Relaxed structures from a DFT study of atomic S on the Cu(111) surface; 2.0 S atoms/nm²

They can include metastable forms, forms that only their symmetry keeps from distorting, and reference structures, such as a clean host or a free molecule. Many lattices were held, and may come from another functional. Learned potentials proposed many of the starting structures, and made any amorphous part.

A slab (54 Cu and 1 S atoms), relaxed in rev-vdW-DF2 with the first 18 atoms held:
55
Lattice="7.6515 0 0 -3.8258 6.6264 0 0 0 23.9" pbc="T T F"
Cu 0 0 5.5
Cu 2.55 0 5.5
Cu 5.101 0 5.5
Cu -1.275 2.209 5.5
Cu 1.275 2.209 5.5
Cu 3.826 2.209 5.5
Cu -2.55 4.418 5.5
Cu 0 4.418 5.5
Cu 2.55 4.418 5.5
Cu 0 1.472 7.583
Cu 2.551 1.472 7.583
Cu 5.101 1.472 7.583
Cu -1.275 3.681 7.583
Cu 1.275 3.681 7.583
Cu 3.826 3.681 7.583
Cu -2.551 5.89 7.583
Cu 0 5.89 7.583
Cu 2.55 5.89 7.583
Cu 1.275 0.731 9.671
Cu 3.825 0.736 9.664
Cu 6.376 0.736 9.664
Cu -0.005 2.948 9.671
Cu 2.555 2.948 9.671
Cu 5.101 2.946 9.668
Cu -1.277 5.152 9.668
Cu 1.274 5.153 9.664
Cu 3.827 5.152 9.669
Cu 1.275 2.208 11.748
Cu 1.274 6.625 11.75
Cu 2.552 0 11.753
Cu 7.649 -0.001 11.753
Cu 3.825 2.206 11.753
Cu 6.375 2.206 11.753
Cu 0.001 4.418 11.753
Cu 2.548 4.417 11.753
Cu 5.101 4.416 11.771
Cu 5.099 1.473 13.836
Cu -1.255 3.666 13.843
Cu 3.804 3.667 13.843
Cu -2.552 5.911 13.843
Cu -0.004 5.887 13.836
Cu 2.55 5.887 13.836
Cu 0.006 1.475 13.853
Cu 2.542 1.475 13.854
Cu 1.273 3.671 13.854
Cu 3.84 0.726 15.892
Cu 6.359 0.726 15.892
Cu 5.099 2.947 15.874
Cu 3.827 5.15 15.874
Cu -1.28 5.15 15.874
Cu 1.273 5.171 15.892
Cu 1.273 0.666 15.964
Cu -0.061 2.977 15.965
Cu 2.607 2.978 15.964
S 1.274 2.207 17.571

A slab (54 Cu and 1 S atoms), relaxed in rev-vdW-DF2 with the first 18 atoms held:
55
Lattice="7.6515 0 0 -3.8258 6.6264 0 0 0 23.9" pbc="T T F"
Cu 0 0 5.5
Cu 2.55 0 5.5
Cu 5.101 0 5.5
Cu -1.275 2.209 5.5
Cu 1.275 2.209 5.5
Cu 3.826 2.209 5.5
Cu -2.55 4.418 5.5
Cu 0 4.418 5.5
Cu 2.55 4.418 5.5
Cu 0 1.472 7.583
Cu 2.551 1.472 7.583
Cu 5.101 1.472 7.583
Cu -1.275 3.681 7.583
Cu 1.275 3.681 7.583
Cu 3.826 3.681 7.583
Cu -2.551 5.89 7.583
Cu 0 5.89 7.583
Cu 2.55 5.89 7.583
Cu 1.273 0.735 9.663
Cu 3.826 0.735 9.663
Cu 6.375 0.737 9.668
Cu 0.002 2.943 9.672
Cu 2.55 2.946 9.663
Cu 5.097 2.943 9.672
Cu -1.276 5.157 9.672
Cu 1.272 5.152 9.668
Cu 3.826 5.152 9.668
Cu 2.548 0.002 11.747
Cu 1.276 2.206 11.747
Cu 3.819 2.205 11.747
Cu 6.373 2.209 11.758
Cu -0.004 4.416 11.759
Cu 2.547 4.415 11.757
Cu 5.099 4.415 11.758
Cu 1.271 6.625 11.757
Cu 3.823 6.625 11.757
Cu -0.005 1.485 13.843
Cu 2.546 1.47 13.823
Cu 5.095 1.485 13.843
Cu 1.257 3.67 13.844
Cu 3.834 3.671 13.843
Cu -2.542 5.88 13.843
Cu -0.019 5.88 13.844
Cu 2.545 5.887 13.84
Cu -1.28 3.679 13.873
Cu 1.276 0.737 15.872
Cu 3.813 0.737 15.872
Cu 6.37 0.715 15.891
Cu 2.544 2.934 15.872
Cu 1.285 5.16 15.891
Cu 3.804 5.16 15.891
Cu 0.043 2.913 15.976
Cu 5.045 2.913 15.974
Cu -1.282 5.208 15.975
S -1.283 3.678 17.595

A slab (54 Cu and 1 S atoms), relaxed in rev-vdW-DF2 with the first 18 atoms held:
55
Lattice="7.6515 0 0 -3.8258 6.6264 0 0 0 23.9" pbc="T T F"
Cu 0 0 5.5
Cu 2.55 0 5.5
Cu 5.101 0 5.5
Cu -1.275 2.209 5.5
Cu 1.275 2.209 5.5
Cu 3.826 2.209 5.5
Cu -2.55 4.418 5.5
Cu 0 4.418 5.5
Cu 2.55 4.418 5.5
Cu 0 1.472 7.583
Cu 2.551 1.472 7.583
Cu 5.101 1.472 7.583
Cu -1.275 3.681 7.583
Cu 1.275 3.681 7.583
Cu 3.826 3.681 7.583
Cu -2.551 5.89 7.583
Cu 0 5.89 7.583
Cu 2.55 5.89 7.583
Cu 1.277 0.732 9.663
Cu 3.828 0.732 9.673
Cu 6.375 0.734 9.674
Cu -0.001 2.945 9.664
Cu 2.55 2.942 9.659
Cu 5.103 2.944 9.667
Cu -1.271 5.153 9.659
Cu 1.274 5.155 9.673
Cu 3.828 5.152 9.668
Cu 1.261 2.197 11.724
Cu 3.832 2.183 11.724
Cu -2.523 4.43 11.728
Cu 2.535 4.43 11.723
Cu 0 0.005 11.751
Cu -1.269 2.202 11.752
Cu -0.007 4.417 11.756
Cu -1.276 6.615 11.754
Cu 1.279 6.625 11.784
S 3.743 3.629 13.728
Cu 2.54 1.432 13.819
Cu 0.001 1.468 13.837
Cu 1.24 3.684 13.819
Cu 5.116 1.46 13.89
Cu -1.261 3.68 13.863
Cu -2.541 5.895 13.861
Cu 0.004 5.888 13.888
Cu 2.552 5.9 13.886
Cu 2.649 2.997 15.839
Cu 1.305 0.727 15.905
Cu 6.402 0.74 15.946
Cu 0.013 2.964 15.907
Cu -1.258 5.158 15.941
Cu 3.845 0.756 15.967
Cu 5.174 2.948 16.028
Cu 1.307 5.153 15.962
Cu 3.874 5.202 16.023
Cu 1.442 2.292 17.709

A slab (54 Cu and 1 S atoms), relaxed in rev-vdW-DF2 with the first 18 atoms held:
55
Lattice="7.6515 0 0 -3.8258 6.6264 0 0 0 23.9" pbc="T T F"
Cu 0 0 5.5
Cu 2.55 0 5.5
Cu 5.101 0 5.5
Cu -1.275 2.209 5.5
Cu 1.275 2.209 5.5
Cu 3.826 2.209 5.5
Cu -2.55 4.418 5.5
Cu 0 4.418 5.5
Cu 2.55 4.418 5.5
Cu 0 1.472 7.583
Cu 2.551 1.472 7.583
Cu 5.101 1.472 7.583
Cu -1.275 3.681 7.583
Cu 1.275 3.681 7.583
Cu 3.826 3.681 7.583
Cu -2.551 5.89 7.583
Cu 0 5.89 7.583
Cu 2.55 5.89 7.583
Cu 1.274 0.737 9.671
Cu 3.828 0.736 9.664
Cu 6.378 0.736 9.663
Cu 0 2.942 9.664
Cu 2.55 2.946 9.667
Cu 5.104 2.942 9.658
Cu -1.274 5.15 9.664
Cu 1.278 5.15 9.671
Cu 3.825 5.152 9.667
Cu 2.531 0.009 11.716
Cu 5.121 0.004 11.723
Cu 3.829 2.221 11.735
Cu 0.005 4.395 11.724
Cu 5.09 4.405 11.736
Cu -1.273 2.206 11.752
Cu 1.274 2.216 11.762
Cu 2.559 4.409 11.763
Cu 3.818 6.621 11.762
Cu 2.541 1.496 13.835
Cu 5.123 1.483 13.825
Cu -1.277 3.652 13.829
Cu -2.579 5.879 13.838
S -0.081 5.927 13.794
Cu 0.009 1.463 13.862
Cu 1.284 3.674 13.878
Cu 3.828 3.674 13.856
Cu 2.556 5.879 13.875
Cu 1.287 0.721 15.938
Cu 6.401 0.719 15.924
Cu 3.892 0.77 15.901
Cu 0.019 2.919 15.926
Cu 2.558 2.934 15.931
Cu 5.117 2.924 15.9
Cu -1.286 5.063 15.916
Cu 3.828 5.138 15.929
Cu 1.29 5.135 16.057
Cu -1.118 6.538 17.742
